Relaxed structures: P63/mmc PtSb(10-10) on I4/mcm CuAl2(101)

5 cells of PtSb(10-10) on 5 of CuAl2(101), with [2-423] along [1-3-1]; the film is strained by +4.3% and −4.1% in the plane and +0.0% along its normal. The learned potential PET-MAD placed the film on the substrate, for up to three pairs of terminations. DFT then relaxed up to 6 Å on each side of the interface, with the rest of the substrate held and the rest of the film rigid, and the same atoms of each slab alone.

The interface (70 Al, 35 Cu, 40 Pt and 40 Sb atoms), relaxed in r2SCAN+rVV10:
185
Lattice="-8.5528 4.721 0 -7.2248 -9.442 0 0 0 40.32" pbc="T T F"
Al -9.953 -5.69 7.065
Al -5.087 -5.69 7.065
Al -8.774 -0.969 7.065
Al -3.908 -0.969 7.065
Al -7.594 3.752 7.065
Cu -14.004 -3.355 7.26
Cu -9.138 -3.355 7.26
Cu -4.272 -3.355 7.26
Cu -7.959 1.366 7.26
Cu -3.093 1.366 7.26
Al -7.863 -7.466 7.636
Al -11.549 -2.745 7.636
Al -6.683 -2.745 7.636
Al -10.37 1.976 7.636
Al -5.504 1.976 7.636
Al -12.805 -4.984 8.825
Al -7.939 -4.983 8.825
Al -11.625 -0.262 8.825
Al -6.759 -0.262 8.825
Al -1.893 -0.262 8.825
Cu -15.263 -4.357 9.181
Cu -10.397 -4.357 9.181
Cu -5.531 -4.357 9.181
Cu -9.217 0.364 9.181
Cu -4.351 0.364 9.181
Al -10.39 -6.88 9.539
Al -5.524 -6.88 9.539
Al -9.21 -2.159 9.539
Al -4.344 -2.159 9.539
Al -8.031 2.562 9.539
Al -8.013 -7.489 10.692
Al -11.7 -2.768 10.692
Al -6.834 -2.768 10.692
Al -10.521 1.953 10.692
Al -5.655 1.953 10.692
Cu -11.623 -5.285 11.055
Cu -6.757 -5.285 11.055
Cu -10.444 -0.564 11.055
Cu -5.578 -0.564 11.055
Cu -0.712 -0.564 11.055
Al -14.052 -4.609 11.379
Al -9.186 -4.609 11.379
Al -4.32 -4.609 11.379
Al -8.007 0.112 11.379
Al -3.141 0.112 11.379
Al -10.396 -6.909 12.564
Al -5.53 -6.909 12.564
Al -9.217 -2.188 12.564
Al -4.351 -2.188 12.564
Al -8.037 2.533 12.564
Cu -12.829 -6.218 12.904
Cu -7.963 -6.218 12.904
Cu -11.65 -1.497 12.904
Cu -6.784 -1.497 12.904
Cu -1.918 -1.498 12.904
Al -7.883 -8.746 13.244
Al -11.569 -4.025 13.244
Al -6.703 -4.025 13.244
Al -10.39 0.696 13.244
Al -5.524 0.696 13.244
Al -9.221 -4.65 14.374
Al -3.194 0.144 14.37
Al -8.049 0.151 14.424
Al -4.346 -4.657 14.458
Al -14.12 -4.63 14.469
Cu -7.971 -2.433 14.738
Cu -9.162 -7.176 14.788
Cu -12.823 -2.479 14.793
Cu -3.131 -2.422 14.773
Cu -6.824 2.304 14.876
Al -11.573 -6.5 15.043
Al -6.673 -6.572 15.101
Al -10.381 -1.781 15.111
Al -5.572 -1.7 15.137
Al -9.264 2.978 15.102
Al -6.646 -4.133 16.119
Al -11.518 -4.021 16.266
Al -10.482 0.628 16.287
Al -7.928 -8.66 16.396
Al -5.71 0.683 16.465
Cu -9.079 -3.488 16.577
Cu -4.363 -3.395 16.673
Cu -13.961 -3.424 16.771
Al -8.063 -1.111 16.831
Al -3.337 -1.009 16.774
Cu -8.175 1.364 16.793
Cu -3.166 1.445 16.776
Al -8.884 -5.935 16.907
Al -12.64 -1.221 17.004
Al -7.434 3.687 17.094
Al -12.047 -6.229 17.66
Al -6.504 -6.471 18.13
Al -10.329 -2.054 18.118
Al -5.694 -1.891 18.174
Cu -10.32 -4.604 18.481
Cu -1.917 -0.049 18.475
Al -7.655 -4.106 18.61
Al -3.025 -2.852 18.6
Cu -9.551 0.322 18.643
Cu -4.494 0.503 18.619
Cu -5.139 -4.412 18.802
Al -12.595 -3.604 18.985
Al -7.021 0.513 18.979
Al -9.06 2.702 19.081
Pt -7.995 -1.735 19.219
Al -10.164 -7.086 19.303
Sb -7.58 -8.14 20.078
Sb -6.417 2.978 20.053
Sb -11.552 -0.61 20.201
Pt -6.791 -5.548 20.473
Sb -4.415 -1.214 20.629
Sb -9.157 -3.826 20.838
Pt -10.746 1.838 20.9
Pt -13.769 -4.089 21.152
Pt -4.51 1.563 21.23
Pt -9.265 -6.505 21.545
Pt -6.759 -0.238 21.493
Pt -8.806 3.674 21.522
Pt -4.846 -3.817 21.578
Pt -11.45 -2.819 21.662
Sb -5.161 -6.364 22.566
Sb -11.589 -5.417 22.6
Sb -6.993 -2.637 22.563
Sb -2.305 0.343 22.62
Sb -8.775 1.134 22.557
Sb -14.842 -4.902 23.79
Sb -3.649 -3.069 23.809
Sb -5.627 0.763 23.756
Sb -8.3 -5.898 23.926
Sb -10.296 -2.091 23.886
Pt -8.095 -3.306 24.905
Pt -3.496 -0.51 24.89
Pt -10.032 0.446 24.865
Pt -6.117 -7.056 24.973
Pt -12.709 -6.091 24.961
Pt -7.768 1.936 25.028
Pt -8.44 -8.46 25.081
Pt -10.408 -4.699 25.123
Pt -5.803 -1.863 25.063
Pt -12.384 -0.893 25.085
Sb -10.542 -7.237 26.182
Sb -5.941 -4.404 26.182
Sb -12.518 -3.46 26.182
Sb -1.341 -1.572 26.182
Sb -7.918 -0.628 26.182
Sb -7.254 -7.708 27.404
Sb -9.23 -3.932 27.404
Sb -4.629 -1.099 27.404
Sb -11.206 -0.155 27.404
Sb -6.605 2.678 27.404
Pt -9.389 -6.527 28.578
Pt -7.095 -5.112 28.58
Pt -13.672 -4.168 28.58
Pt -4.788 -3.694 28.578
Pt -11.365 -2.75 28.578
Pt -2.494 -2.28 28.58
Pt -9.071 -1.336 28.58
Pt -6.764 0.083 28.578
Pt -4.471 1.497 28.58
Pt -8.74 3.859 28.578
Sb -4.956 -6.297 29.737
Sb -11.533 -5.353 29.737
Sb -6.933 -2.52 29.737
Sb -2.332 0.313 29.737
Sb -8.909 1.257 29.737
Sb -8.244 -5.819 31.037
Sb -14.82 -4.875 31.037
Sb -3.643 -2.987 31.037
Sb -10.22 -2.043 31.037
Sb -5.619 0.79 31.037
Pt -8.43 -8.383 32.067
Pt -6.086 -7.036 32.071
Pt -12.663 -6.091 32.071
Pt -10.406 -4.606 32.067
Pt -8.063 -3.259 32.071
Pt -5.805 -1.773 32.067
Pt -12.382 -0.829 32.067
Pt -3.462 -0.426 32.071
Pt -10.039 0.518 32.071
Pt -7.781 2.004 32.067
Sb -10.547 -7.24 33.264
Sb -5.946 -4.408 33.264
Sb -12.523 -3.464 33.264
Sb -1.346 -1.575 33.264
Sb -7.922 -0.631 33.264

The strained slab of P63/mmc PtSb(10-10) alone (40 Pt and 40 Sb atoms), relaxed in r2SCAN+rVV10:
80
Lattice="-8.5528 4.721 0 -7.2248 -9.442 0 0 0 26.88" pbc="T T F"
Sb -7.297 -7.731 7.016
Sb -9.273 -3.955 7.016
Sb -4.673 -1.122 7.016
Sb -11.249 -0.178 7.016
Sb -6.649 2.655 7.016
Pt -9.391 -6.624 8.214
Pt -7.179 -5.061 8.214
Pt -13.756 -4.117 8.214
Pt -4.79 -3.792 8.214
Pt -11.367 -2.847 8.214
Pt -2.579 -2.229 8.214
Pt -9.156 -1.285 8.214
Pt -6.766 -0.015 8.214
Pt -4.555 1.548 8.214
Pt -8.743 3.762 8.214
Sb -4.997 -6.315 9.18
Sb -11.573 -5.371 9.18
Sb -6.973 -2.538 9.18
Sb -2.372 0.294 9.18
Sb -8.949 1.239 9.18
Sb -8.285 -5.843 10.529
Sb -14.862 -4.899 10.529
Sb -3.685 -3.01 10.529
Sb -10.261 -2.066 10.529
Sb -5.661 0.767 10.529
Pt -8.453 -8.44 11.663
Pt -6.14 -7.022 11.663
Pt -12.717 -6.078 11.663
Pt -10.43 -4.663 11.663
Pt -8.116 -3.245 11.663
Pt -5.829 -1.83 11.663
Pt -12.406 -0.886 11.663
Pt -3.516 -0.413 11.663
Pt -10.092 0.531 11.663
Pt -7.805 1.947 11.663
Sb -10.585 -7.259 12.828
Sb -5.985 -4.427 12.828
Sb -12.561 -3.482 12.828
Sb -1.384 -1.594 12.828
Sb -7.961 -0.65 12.828
Sb -7.297 -7.731 14.049
Sb -9.273 -3.954 14.049
Sb -4.672 -1.121 14.049
Sb -11.249 -0.177 14.049
Sb -6.649 2.655 14.049
Pt -9.432 -6.549 15.224
Pt -7.138 -5.135 15.225
Pt -13.715 -4.19 15.225
Pt -4.831 -3.716 15.224
Pt -11.408 -2.772 15.224
Pt -2.538 -2.302 15.225
Pt -9.114 -1.358 15.225
Pt -6.808 0.06 15.224
Pt -4.514 1.475 15.225
Pt -8.784 3.837 15.224
Sb -5 -6.319 16.383
Sb -11.576 -5.375 16.383
Sb -6.976 -2.542 16.383
Sb -2.375 0.29 16.383
Sb -8.952 1.235 16.383
Sb -8.287 -5.842 17.683
Sb -14.864 -4.897 17.683
Sb -3.687 -3.009 17.683
Sb -10.263 -2.065 17.683
Sb -5.663 0.768 17.683
Pt -8.473 -8.405 18.713
Pt -6.13 -7.058 18.716
Pt -12.706 -6.114 18.716
Pt -10.449 -4.628 18.713
Pt -8.106 -3.281 18.716
Pt -5.849 -1.795 18.713
Pt -12.425 -0.851 18.713
Pt -3.505 -0.448 18.716
Pt -10.082 0.496 18.716
Pt -7.825 1.981 18.713
Sb -10.59 -7.263 19.909
Sb -5.989 -4.43 19.909
Sb -12.566 -3.486 19.909
Sb -1.389 -1.597 19.909
Sb -7.965 -0.653 19.909
